Relaxed structures: Fm-3m Pt(111) on Fm-3m K2Te(111)

4 cells of Pt(111) on 1 of K2Te(111), with [01-1] along [10-1]; the film is strained by +3.3% and +3.3% in the plane and −3.9% along its normal. The learned potential PET-MAD placed the film on the substrate, for up to three pairs of terminations. DFT then relaxed up to 6 Å on each side of the interface, with the rest of the substrate held and the rest of the film rigid, and the same atoms of each slab alone.

The interface (K8Pt24Te4), relaxed in r2SCAN+rVV10:
36
Lattice="5.7496 0 0 -2.8748 4.9793 0 0 0 43.2" pbc="T T F"
K -0.001 3.322 7.532
Te 0 0.001 8.638
K 2.883 1.669 9.851
K 0 0 12.185
Te 2.875 1.66 13.358
K 0 3.32 14.532
K 2.875 1.66 16.879
Te 0 3.32 18.053
K 0 0 19.227
K 2.888 1.635 21.938
K 0.012 3.297 21.929
Te 2.888 4.954 22.54
Pt 1.473 0.825 24.728
Pt 4.283 0.823 24.739
Pt 2.877 3.258 24.728
Pt 0.001 3.295 24.9
Pt 2.891 1.626 26.927
Pt 0.018 1.607 27.013
Pt -1.446 4.13 27.011
Pt 1.471 4.123 27.013
Pt 1.458 2.452 29.156
Pt 4.309 2.455 29.152
Pt 0.006 4.961 29.152
Pt 2.878 4.952 29.162
Pt 1.436 0.805 31.302
Pt 4.311 0.805 31.302
Pt -0.001 3.295 31.302
Pt 2.874 3.295 31.302
Pt -0.002 1.637 33.462
Pt 2.873 1.637 33.462
Pt -1.44 4.126 33.462
Pt 1.435 4.126 33.462
Pt 1.434 2.471 35.657
Pt 4.308 2.471 35.657
Pt -0.004 4.96 35.657
Pt 2.871 4.96 35.657

The strained slab of Fm-3m Pt(111) alone (Pt24), relaxed in r2SCAN+rVV10:
24
Lattice="5.7496 0 0 -2.8748 4.9793 0 0 0 24" pbc="T T F"
Pt 1.467 0.787 6.589
Pt 4.342 0.787 6.589
Pt 0.029 3.277 6.589
Pt 2.904 3.277 6.589
Pt 0.03 1.614 8.787
Pt 2.905 1.614 8.787
Pt -1.407 4.104 8.787
Pt 1.467 4.104 8.787
Pt 1.451 2.452 10.935
Pt 4.325 2.452 10.935
Pt 0.013 4.942 10.935
Pt 2.888 4.942 10.935
Pt 1.447 0.794 13.082
Pt 4.322 0.794 13.082
Pt 0.01 3.284 13.082
Pt 2.885 3.284 13.082
Pt 0.009 1.626 15.241
Pt 2.884 1.626 15.241
Pt -1.428 4.116 15.241
Pt 1.446 4.116 15.241
Pt 1.445 2.46 17.436
Pt 4.32 2.46 17.436
Pt 0.007 4.95 17.436
Pt 2.882 4.95 17.436
